Relaxed structures from a DFT study of an O vacancy near the interface of monoclinic HfO2(001) on amorphous SiO2

They can include metastable forms and reference structures, such as a clean host or a free molecule. Learned potentials proposed many of the starting structures, and made any amorphous part.

A periodic cell (Hf50O177Si39, charge -1, net moment 1 μB), relaxed in r2SCAN:
266
Lattice="11.4649 0 0 0.1224 11.5557 0 0 0 26.6217" pbc="T T T"
O 10.504 1.825 0.111
O 0.536 4.077 0.061
O 2.875 8.644 0.089
O 7.934 8.817 0.105
O 3.457 11.322 0.086
O 1.17 6.731 0.205
O 6.166 4.167 0.308
O 2.783 2.297 0.507
O 9.641 5.299 0.519
O 0.583 9.309 0.517
O 7.457 0.241 0.624
Hf 5.682 11.398 0.693
O 5.444 7.015 0.76
Hf 3.534 6.779 0.966
Hf 9.989 9.014 0.985
Hf 0.785 2.231 1.237
Hf 7.767 4.488 1.258
Hf 9.123 0.785 1.415
Hf 4.734 3.193 1.395
Hf 0.129 5.582 1.595
Hf 2.406 10.097 1.557
O 3.612 4.894 1.748
Hf 6.814 7.984 1.687
O 1.193 0.314 1.775
O 8.314 2.682 1.81
O 5.851 9.727 1.889
O 10.626 7.352 2.002
O 5.47 1.44 2.359
O 10.129 10.686 2.399
O 7.744 6.165 2.467
O 0.909 3.772 2.55
O 3.286 8.352 2.566
O 10.814 1.745 2.747
O 8.609 8.67 2.722
O 6.294 4.014 2.829
O 1.68 6.271 2.818
O 3.855 10.965 2.78
O 3.544 2.854 3.229
O 10.32 5.115 3.231
O 8.142 0.56 3.29
O 1.246 9.737 3.273
O 5.885 7.581 3.502
Hf 0.211 0.005 3.67
Hf 7.141 2.294 3.707
Hf 2.614 4.616 3.712
Hf 9.486 6.973 3.723
Hf 4.832 9.353 3.761
Hf 3.969 1.055 4.041
Hf 1.769 7.933 4.142
Hf 8.662 10.301 4.112
Hf 10.852 3.354 4.174
Hf 6.312 5.686 4.19
O 1.932 0.791 4.409
O 8.848 3.044 4.51
O 4.315 5.389 4.476
O 6.648 10.038 4.455
O 11.222 7.553 4.566
O 5.862 1.319 5.037
O 10.546 10.555 5.049
O 1.305 3.641 5.103
O 8.218 5.933 5.122
O 3.642 8.253 5.16
O 11.146 1.474 5.346
O 6.596 3.787 5.395
O 2.057 6.081 5.418
O 8.943 8.391 5.367
O 4.369 10.73 5.352
O 3.589 2.048 5.906
O 1.355 8.974 5.92
O 8.275 11.295 5.933
O 10.491 4.385 5.971
O 5.947 6.586 6.057
Hf 1.584 1.742 6.306
Hf 6.271 10.961 6.314
Hf 8.468 4.06 6.375
Hf 3.916 6.352 6.397
Hf 10.841 8.623 6.354
Hf 9.897 0.422 6.733
Hf 5.308 2.755 6.739
Hf 0.767 5.067 6.811
Hf 7.69 7.347 6.806
Hf 3.097 9.653 6.761
O 2.134 11.449 7.041
O 8.955 2.237 7.128
O 4.355 4.534 7.146
O 6.7 9.121 7.093
O 11.317 6.867 7.248
O 6.2 1.044 7.661
O 1.643 3.357 7.709
O 10.874 10.274 7.65
O 8.569 5.654 7.782
O 3.996 7.952 7.767
O 4.769 10.519 7.94
O 0.098 1.291 7.961
O 7.005 3.627 8.008
O 2.433 5.917 8.045
O 9.338 8.2 8.015
O 8.82 0.088 8.527
O 4.266 2.433 8.543
O 1.994 9.303 8.509
O 11.149 4.715 8.645
O 6.652 7.037 8.685
Hf 7.901 1.879 8.925
Hf 1.089 11.118 8.896
Hf 3.3 4.212 9.013
Hf 5.652 8.814 8.961
Hf 10.22 6.524 9.085
Hf 4.692 0.604 9.305
Hf 0.168 2.9 9.409
Hf 9.376 9.823 9.368
Hf 7.072 5.217 9.484
Hf 2.497 7.55 9.481
O 2.7 0.257 9.675
O 7.38 9.552 9.716
O 9.624 2.444 9.857
O 5.068 4.86 9.879
O 0.522 7.073 9.964
O 11.256 10.132 10.215
O 6.583 0.852 10.265
O 2.052 3.148 10.295
O 8.968 5.398 10.428
O 4.427 7.778 10.394
O 5.136 10.256 10.524
O 0.454 0.985 10.555
O 7.322 3.296 10.555
O 2.815 5.705 10.646
O 9.677 7.959 10.673
O 4.307 1.626 11.084
O 2.1 8.841 11.116
O 8.961 10.96 11.144
O 11.256 3.737 11.324
O 6.69 6.09 11.489
Hf 2.29 1.256 11.553
Hf 9.214 3.608 11.618
Hf 7.058 10.447 11.615
Hf 4.654 5.889 11.668
Hf 0.096 8.271 11.719
Hf 6.109 2.207 11.815
Hf 10.745 11.544 11.84
Hf 3.843 9.484 11.901
Hf 1.462 4.732 12.083
O 7.541 8.739 12.342
Hf 8.42 6.979 12.353
O 3.011 11.163 12.354
O 4.978 3.846 12.536
O 1.464 6.962 12.697
O 11.004 9.856 12.736
O 9.618 1.642 12.814
O 7.187 0.668 12.898
O 2.472 2.895 12.892
O 4.027 7.751 13.027
O 7.594 3.077 13.076
O 9.411 4.916 13.082
O 10.45 7.092 13.085
O 5.455 10.499 13.103
O 0.668 0.669 13.175
O 3.285 5.434 13.356
O 4.744 1.589 13.62
Si 3.934 3.093 13.559
Si 8.23 1.703 13.66
Si 10.86 5.502 13.701
Si 2.757 6.936 13.666
Si 5.017 0.048 14.244
O 7.978 6.867 14.295
O 1.603 9.842 14.309
Si 0.819 11.301 14.489
O 3.834 3.473 15.089
O 3.919 11.021 15.093
O 10.787 11.019 15.105
O 2.379 7.455 15.16
O 8.198 1.671 15.287
O 6.114 0.26 15.407
O 10.711 5.312 15.373
O 8.995 9.02 15.462
Si 1.631 8.829 15.588
O 1.52 0.451 15.726
Si 8.259 7.571 15.691
O 11.548 8.637 15.986
Si 10.336 9.727 15.988
Si 6.878 1.401 16.238
Si 2.903 11.167 16.32
O 6.002 2.769 16.426
Si 4.61 3.615 16.478
O 6.859 7.799 16.455
O 4.788 5.204 16.709
O 2.427 9.66 16.748
O 9.118 6.728 16.799
Si 10.395 5.747 16.896
O 0.204 6.54 17.513
O 10.109 10.23 17.496
O 3.459 0.394 17.551
O 3.578 3.053 17.582
O 4.619 7.748 17.628
O 7.194 0.814 17.714
Si 6.143 8.322 17.776
O 6.388 9.909 17.84
Si 4.231 6.186 17.876
O 10.128 4.593 18.073
O 2.659 6.031 18.103
Si 3.111 1.745 18.383
O 1.53 1.745 18.68
Si 1.222 6.357 18.736
Si 7.04 11.103 18.714
Si 10.049 10.574 19.054
O 5 5.676 19.203
O 6.671 7.723 19.207
O 10.789 0.35 19.342
O 8.468 10.747 19.417
Si 10.736 4.35 19.587
O 1.305 7.7 19.616
O 3.98 1.753 19.73
O 0.685 5.146 19.667
Si 0.398 1.457 19.804
O 5.92 11.37 19.849
O 10.739 9.391 19.93
O 11.009 2.807 19.963
Si 6.144 6.439 20.035
O 7.369 5.439 20.29
O 1.826 10.104 20.445
Si 0.721 8.905 20.488
Si 4.822 0.779 20.693
O 9.788 4.862 20.809
O 1.176 0.982 21.169
O 5.862 1.685 21.525
Si 8.346 5.004 21.499
O 5.456 6.808 21.465
Si 2.193 11.225 21.572
O 3.799 11.537 21.557
O 5.231 4.173 21.968
O 0.551 8.466 22.045
O 7.769 3.587 22.113
Si 6.269 2.99 22.365
Si 5.044 5.679 22.551
O 8.322 6.182 22.643
O 1.705 10.605 23.012
O 3.558 5.813 23.109
Si 0.741 9.324 23.405
O 6.034 5.81 23.823
O 6.085 2.482 23.902
O 10.766 9.802 23.939
Si 7.422 6.595 23.953
O 7.127 8.155 24.233
O 10.129 0.691 24.333
O 11.233 2.978 24.425
O 1.729 4.643 24.368
O 8.275 10.402 24.498
O 3.549 1.436 24.588
Si 3.232 5.167 24.57
O 1.332 8.403 24.594
O 10.741 5.505 24.758
Si 9.804 10.754 24.804
Si 4.832 2.431 24.906
O 4.171 3.894 24.94
Si 0.345 4.347 25.073
Si 11.097 1.599 25.211
O 8.174 6.014 25.267
Si 7.271 9.396 25.293
O 1.136 1.054 25.652
O 3.446 6.225 25.712
O 5.94 10.184 25.716
Si 9.702 6.214 25.77
Si 2.768 1.092 25.974
O 10.147 7.726 25.998
Si 1.375 8.216 26.197
O 5.236 1.83 26.374
O 9.974 10.753 26.419

A periodic cell (Hf50O177Si39), relaxed in r2SCAN:
266
Lattice="11.4649 0 0 0.1224 11.5557 0 0 0 26.6217" pbc="T T T"
O 0.515 4.081 0.04
O 10.474 1.837 0.086
O 2.86 8.643 0.078
O 7.916 8.847 0.103
O 3.429 11.318 0.072
O 1.152 6.726 0.19
O 6.115 4.162 0.279
O 2.754 2.294 0.491
O 9.641 5.291 0.542
O 0.567 9.31 0.502
O 7.435 0.254 0.609
Hf 5.66 11.41 0.676
O 5.434 7.008 0.755
Hf 3.521 6.783 0.946
Hf 9.97 9.028 0.966
Hf 0.757 2.241 1.212
Hf 7.723 4.506 1.217
Hf 9.1 0.806 1.393
Hf 4.7 3.195 1.374
Hf 2.388 10.105 1.538
Hf 0.114 5.588 1.58
O 3.579 4.897 1.729
Hf 6.799 7.997 1.67
O 1.166 0.32 1.754
O 8.283 2.706 1.785
O 5.824 9.734 1.868
O 10.606 7.362 1.979
O 5.454 1.454 2.349
O 7.729 6.176 2.445
O 10.106 10.704 2.379
O 0.894 3.78 2.533
O 3.273 8.365 2.55
O 10.791 1.761 2.726
O 8.591 8.688 2.701
O 6.271 4.037 2.803
O 1.668 6.291 2.797
O 3.836 10.981 2.763
O 3.531 2.868 3.225
O 10.322 5.138 3.239
O 8.125 0.583 3.275
O 1.234 9.755 3.263
O 5.88 7.601 3.495
Hf 0.194 0.018 3.641
Hf 7.115 2.313 3.679
Hf 2.6 4.633 3.684
Hf 9.47 6.989 3.695
Hf 4.814 9.366 3.74
Hf 3.95 1.066 4.024
Hf 1.757 7.946 4.117
Hf 8.641 10.319 4.082
Hf 10.834 3.368 4.151
Hf 6.298 5.7 4.165
O 1.911 0.816 4.384
O 4.3 5.413 4.45
O 6.627 10.069 4.432
O 8.829 3.057 4.49
O 11.203 7.598 4.527
O 5.844 1.335 5.027
O 10.525 10.569 5.027
O 1.293 3.652 5.088
O 8.203 5.946 5.101
O 3.625 8.271 5.139
O 11.125 1.487 5.326
O 8.916 8.411 5.335
O 4.347 10.748 5.335
O 6.574 3.799 5.373
O 2.038 6.09 5.384
O 3.571 2.046 5.907
O 1.341 8.978 5.919
O 8.258 11.315 5.922
O 10.478 4.375 5.964
O 5.933 6.592 6.048
Hf 1.567 1.764 6.279
Hf 8.453 4.076 6.337
Hf 10.818 8.651 6.306
Hf 6.252 10.99 6.287
Hf 3.899 6.356 6.369
Hf 9.877 0.451 6.697
Hf 5.282 2.779 6.723
Hf 3.082 9.681 6.728
Hf 0.775 5.064 6.77
Hf 7.666 7.376 6.768
O 2.094 11.47 7.012
O 8.943 2.264 7.133
O 4.325 4.537 7.118
O 6.676 9.146 7.064
O 11.27 6.853 7.162
O 10.854 10.309 7.619
O 6.193 1.065 7.664
O 1.612 3.355 7.705
O 3.978 7.974 7.73
O 8.544 5.668 7.753
O 0.057 1.318 7.948
O 4.753 10.549 7.924
O 6.982 3.641 7.987
O 2.403 5.932 7.998
O 9.33 8.235 7.968
O 8.814 0.129 8.526
O 2.004 9.369 8.51
O 4.277 2.457 8.571
O 11.141 4.734 8.637
O 6.682 7.088 8.68
Hf 7.867 1.907 8.906
Hf 5.626 8.834 8.932
Hf 1.062 11.145 8.859
Hf 3.291 4.214 9.038
Hf 10.214 6.536 8.973
Hf 4.694 0.611 9.298
Hf 9.361 9.868 9.306
Hf 0.112 2.901 9.368
Hf 7.041 5.227 9.425
Hf 2.473 7.578 9.39
O 2.691 0.287 9.642
O 5.046 5.021 9.738
O 7.374 9.559 9.7
O 0.435 7.237 9.828
O 9.596 2.488 9.895
O 11.233 10.129 10.173
O 6.596 0.845 10.265
O 1.949 3.133 10.273
O 4.371 7.836 10.346
O 8.972 5.44 10.417
O 0.436 0.984 10.539
O 7.293 3.322 10.545
O 5.135 10.261 10.518
O 2.617 5.855 10.562
O 9.605 7.959 10.619
O 4.319 1.612 11.109
O 8.956 10.914 11.149
O 2.052 8.745 11.176
O 11.263 3.832 11.389
O 6.677 6.026 11.444
Hf 2.306 1.157 11.534
Hf 9.244 3.652 11.616
Hf 4.546 5.723 11.606
Hf 7.035 10.442 11.582
Hf 0.102 8.232 11.679
Hf 6.135 2.199 11.822
Hf 10.748 11.518 11.811
Hf 1.766 4.549 11.871
Hf 3.853 9.361 11.882
Hf 8.381 7.025 11.966
O 7.444 8.67 12.332
O 3.012 11.057 12.296
O 5.074 3.795 12.687
O 1.206 6.702 12.724
O 11.052 9.826 12.685
O 9.666 1.604 12.818
O 7.2 0.642 12.885
O 2.522 2.787 12.882
O 3.848 7.6 12.987
O 0.715 0.616 13.135
O 7.679 3.048 13.053
O 9.28 5.044 13.116
O 10.229 7.273 13.146
O 5.462 10.409 13.096
O 3.109 5.293 13.342
Si 8.269 1.656 13.643
Si 3.975 2.978 13.589
Si 2.568 6.807 13.621
O 4.758 1.482 13.651
Si 9.805 6.095 14.207
O 1.582 9.754 14.293
Si 5.158 11.497 14.255
Si 0.846 11.239 14.44
O 8.409 6.769 14.765
O 10.788 11.015 15.03
O 3.778 3.375 15.108
O 2.228 7.338 15.124
O 3.941 10.896 15.099
O 8.197 1.624 15.271
O 6.15 0.148 15.404
O 10.598 5.51 15.512
Si 1.576 8.75 15.579
O 1.545 0.361 15.693
O 8.94 9.182 15.806
O 11.48 8.638 16.004
Si 8.385 7.687 16.104
Si 10.388 9.852 16.083
Si 6.881 1.321 16.222
Si 2.908 11.06 16.311
O 5.972 2.668 16.401
Si 4.576 3.508 16.489
O 6.884 7.705 16.616
O 4.767 5.099 16.718
O 2.411 9.553 16.728
Si 10.5 5.864 17.138
O 9.304 6.954 17.23
O 3.452 0.281 17.55
O 10.409 10.514 17.539
O 3.555 2.939 17.596
O 0.445 6.505 17.562
O 7.218 0.759 17.705
O 4.619 7.659 17.686
O 6.34 9.893 17.846
Si 4.331 6.07 17.94
Si 6.099 8.309 17.884
O 10.229 4.679 18.248
O 2.799 5.877 18.335
Si 3.116 1.621 18.405
O 1.541 1.604 18.743
Si 7.074 11.056 18.715
Si 1.379 6.368 18.874
Si 10.139 10.626 19.117
O 5.249 5.575 19.168
O 6.658 7.79 19.321
O 8.524 10.645 19.336
O 10.748 0.405 19.647
O 1.486 7.777 19.63
O 4.026 1.641 19.721
Si 10.834 4.408 19.774
O 0.734 5.272 19.865
O 10.84 9.374 19.876
O 6.013 11.32 19.903
Si 0.464 1.463 19.951
O 11.171 2.871 20.066
Si 6.234 6.437 20.1
O 7.519 5.534 20.388
Si 0.819 8.951 20.493
O 1.882 10.185 20.482
Si 4.898 0.737 20.724
O 9.871 4.85 20.997
O 1.294 1.038 21.297
O 5.934 1.691 21.502
O 5.439 6.775 21.473
Si 8.407 5.023 21.632
O 3.896 11.519 21.635
Si 2.282 11.249 21.657
O 5.24 4.157 21.958
O 0.604 8.495 22.034
O 7.783 3.605 22.18
Si 6.284 2.988 22.379
Si 5.03 5.65 22.561
O 8.353 6.179 22.787
O 3.537 5.793 23.09
O 1.77 10.594 23.067
Si 0.766 9.329 23.413
O 6.009 5.778 23.843
O 6.052 2.469 23.903
O 10.786 9.822 23.918
Si 7.377 6.58 24.043
O 10.099 0.698 24.309
O 1.673 4.699 24.348
O 7.069 8.14 24.275
O 11.222 2.978 24.399
O 8.274 10.373 24.464
O 3.514 1.42 24.57
Si 3.191 5.169 24.556
O 1.317 8.376 24.588
O 10.659 5.482 24.754
Si 9.797 10.753 24.778
Si 4.788 2.423 24.892
O 4.109 3.877 24.915
Si 0.302 4.355 25.056
Si 11.07 1.602 25.188
Si 7.252 9.41 25.288
O 8.096 6.01 25.387
O 1.104 1.05 25.639
O 3.438 6.223 25.695
O 5.927 10.214 25.695
Si 9.663 6.208 25.796
Si 2.734 1.085 25.959
O 10.11 7.724 25.987
Si 1.359 8.211 26.19
O 5.195 1.825 26.361
O 9.96 10.759 26.394

A periodic cell (Hf50O177Si39, charge -2), relaxed in r2SCAN:
266
Lattice="11.4649 0 0 0.1224 11.5557 0 0 0 26.6217" pbc="T T T"
O 10.505 1.833 0.115
O 0.536 4.087 0.066
O 2.867 8.655 0.088
O 7.925 8.813 0.095
O 3.457 11.333 0.081
O 1.166 6.737 0.204
O 6.17 4.179 0.311
O 2.777 2.308 0.504
O 9.63 5.308 0.505
O 0.573 9.317 0.521
O 7.453 0.245 0.623
Hf 5.677 11.405 0.7
O 5.429 7.022 0.761
Hf 3.519 6.786 0.972
Hf 9.978 9.022 0.989
Hf 0.781 2.24 1.249
Hf 7.767 4.494 1.269
Hf 9.117 0.794 1.425
Hf 4.736 3.203 1.406
Hf 0.12 5.589 1.603
Hf 2.402 10.108 1.562
O 3.606 4.899 1.742
Hf 6.802 7.987 1.69
O 1.19 0.324 1.771
O 8.312 2.688 1.811
O 5.842 9.732 1.88
O 10.609 7.355 1.991
O 5.464 1.443 2.357
O 10.122 10.691 2.396
O 7.735 6.173 2.467
O 0.9 3.78 2.558
O 3.28 8.358 2.559
O 10.807 1.75 2.749
O 8.598 8.679 2.712
O 6.288 4.017 2.832
O 1.677 6.278 2.807
O 3.85 10.975 2.777
O 3.542 2.866 3.234
O 10.309 5.121 3.227
O 8.136 0.571 3.29
O 1.242 9.749 3.268
O 5.879 7.59 3.503
Hf 0.204 0.015 3.678
Hf 7.131 2.301 3.722
Hf 2.602 4.626 3.722
Hf 9.472 6.983 3.726
Hf 4.823 9.362 3.766
Hf 3.958 1.064 4.055
Hf 1.763 7.94 4.145
Hf 8.649 10.308 4.117
Hf 10.84 3.363 4.193
Hf 6.301 5.692 4.206
O 1.922 0.805 4.404
O 6.634 10.056 4.444
O 8.837 3.051 4.513
O 4.304 5.397 4.471
O 11.21 7.571 4.545
O 5.852 1.331 5.04
O 10.535 10.569 5.046
O 1.302 3.65 5.111
O 8.212 5.941 5.123
O 3.632 8.269 5.149
O 11.136 1.485 5.346
O 4.359 10.747 5.346
O 6.585 3.795 5.399
O 2.044 6.091 5.407
O 8.929 8.405 5.35
O 3.578 2.047 5.92
O 1.34 8.986 5.904
O 8.259 11.304 5.93
O 10.48 4.382 5.978
O 5.934 6.583 6.063
Hf 1.57 1.755 6.321
Hf 10.826 8.629 6.348
Hf 6.254 10.976 6.319
Hf 8.453 4.072 6.392
Hf 3.898 6.34 6.413
Hf 9.88 0.43 6.744
Hf 5.287 2.783 6.769
Hf 0.765 5.072 6.836
Hf 7.672 7.362 6.814
Hf 3.082 9.668 6.753
O 2.121 11.467 7.036
O 8.946 2.249 7.135
O 4.336 4.534 7.144
O 6.67 9.131 7.067
O 11.285 6.865 7.212
O 10.86 10.278 7.648
O 6.181 1.049 7.673
O 1.605 3.339 7.732
O 3.979 7.964 7.746
O 8.551 5.66 7.792
O 4.749 10.534 7.939
O 0.068 1.276 7.96
O 6.989 3.631 8.01
O 2.41 5.911 8.034
O 9.32 8.219 7.984
O 8.805 0.1 8.523
O 1.968 9.332 8.468
O 4.27 2.452 8.592
O 11.136 4.737 8.653
O 6.682 7.088 8.692
Hf 7.875 1.888 8.931
Hf 1.067 11.118 8.897
Hf 5.627 8.823 8.964
Hf 3.291 4.212 9.112
Hf 10.193 6.553 9.08
Hf 4.689 0.603 9.325
Hf 0.123 2.897 9.394
Hf 2.474 7.575 9.443
Hf 9.355 9.82 9.368
Hf 7.048 5.244 9.518
O 2.693 0.254 9.675
O 7.354 9.601 9.685
O 5.039 5.047 9.763
O 9.597 2.434 9.871
O 0.447 7.223 9.875
O 11.236 10.134 10.22
O 6.58 0.854 10.278
O 1.973 3.101 10.323
O 4.391 7.819 10.367
O 8.99 5.421 10.477
O 5.127 10.269 10.535
O 0.44 0.965 10.561
O 7.277 3.309 10.551
O 2.561 5.859 10.65
O 9.593 7.995 10.636
O 4.304 1.611 11.127
O 2.095 8.868 11.069
O 8.947 10.957 11.145
O 11.26 3.761 11.29
O 6.69 5.995 11.491
Hf 2.293 1.168 11.563
Hf 9.229 3.63 11.623
Hf 4.532 5.752 11.645
Hf 7.039 10.453 11.604
Hf 0.092 8.301 11.7
Hf 6.117 2.213 11.838
Hf 10.729 11.533 11.849
Hf 3.85 9.395 11.89
Hf 1.659 4.545 11.972
Hf 8.372 6.971 12.277
O 7.488 8.715 12.29
O 3.03 11.097 12.364
O 5.039 3.811 12.704
O 9.637 1.602 12.838
O 10.973 9.852 12.763
O 7.186 0.661 12.91
O 2.507 2.797 12.922
O 10.424 6.966 12.912
O 1.381 7.321 12.937
O 4.039 7.683 13.037
O 7.623 3.064 13.07
O 5.474 10.439 13.121
O 0.689 0.645 13.172
O 9.547 4.745 13.188
O 3.074 5.438 13.341
Si 3.963 2.983 13.611
Si 10.973 5.476 13.647
O 4.751 1.503 13.685
Si 8.245 1.691 13.662
Si 2.72 6.986 13.714
O 8.013 6.844 14.247
Si 5.169 11.519 14.276
O 1.638 9.86 14.359
Si 0.857 11.308 14.505
O 3.776 3.42 15.122
O 3.969 10.926 15.152
O 10.836 11.027 15.152
O 8.199 1.665 15.293
O 2.499 7.483 15.264
O 6.157 0.192 15.43
O 10.901 5.376 15.352
O 9.039 8.996 15.423
Si 8.3 7.543 15.639
Si 1.666 8.829 15.622
O 1.587 0.493 15.708
O 0.108 8.611 15.978
Si 10.368 9.704 15.977
Si 6.884 1.372 16.236
Si 2.924 11.166 16.338
O 5.982 2.728 16.414
O 6.914 7.79 16.433
Si 4.602 3.595 16.478
O 4.791 5.189 16.671
O 9.154 6.679 16.736
O 2.388 9.697 16.815
Si 10.471 5.757 16.857
O 10.1 10.182 17.492
O 3.501 0.413 17.551
O 3.6 3.076 17.631
O 0.203 6.592 17.572
O 4.659 7.737 17.596
O 7.207 0.809 17.727
Si 6.185 8.303 17.749
Si 4.246 6.181 17.835
O 6.423 9.89 17.845
O 10.197 4.577 18.023
O 2.675 6.039 18.092
Si 3.136 1.747 18.396
O 1.553 1.73 18.68
Si 7.062 11.091 18.717
Si 1.25 6.358 18.756
Si 10.068 10.549 19.043
O 5.015 5.657 19.161
O 6.701 7.694 19.183
O 10.815 0.325 19.324
O 8.491 10.739 19.425
Si 10.763 4.337 19.552
O 0.717 5.124 19.665
O 1.357 7.677 19.67
Si 0.412 1.441 19.793
O 3.994 1.742 19.751
O 11.02 2.791 19.939
O 10.768 9.37 19.919
O 5.938 11.354 19.855
Si 6.152 6.415 20.003
O 7.367 5.404 20.268
Si 0.744 8.897 20.5
O 1.846 10.098 20.456
Si 4.843 0.766 20.702
O 9.793 4.85 20.763
O 1.187 0.976 21.165
O 5.453 6.788 21.429
O 5.888 1.67 21.532
Si 8.358 4.995 21.472
Si 2.208 11.224 21.578
O 3.816 11.529 21.569
O 5.238 4.16 21.961
O 7.783 3.586 22.11
O 0.553 8.476 22.058
Si 6.283 2.985 22.366
Si 5.05 5.671 22.532
O 8.332 6.19 22.601
O 1.714 10.612 23.018
O 3.568 5.811 23.1
Si 0.741 9.338 23.414
O 6.051 5.819 23.792
O 6.093 2.486 23.905
Si 7.438 6.608 23.92
O 10.766 9.825 23.935
O 7.134 8.166 24.21
O 10.121 0.708 24.337
O 11.234 2.99 24.43
O 1.741 4.639 24.37
O 8.273 10.41 24.493
O 3.551 1.454 24.589
Si 3.241 5.178 24.57
O 1.325 8.414 24.6
O 10.76 5.52 24.756
Si 9.799 10.769 24.806
Si 4.838 2.442 24.912
O 4.189 3.91 24.934
Si 0.355 4.356 25.079
Si 11.097 1.609 25.217
O 8.193 6.022 25.224
Si 7.267 9.4 25.287
O 1.137 1.056 25.639
O 3.444 6.242 25.704
O 5.939 10.191 25.708
Si 9.707 6.226 25.76
Si 2.765 1.104 25.974
O 10.146 7.74 25.988
Si 1.365 8.225 26.204
O 5.238 1.843 26.377
O 9.968 10.761 26.418
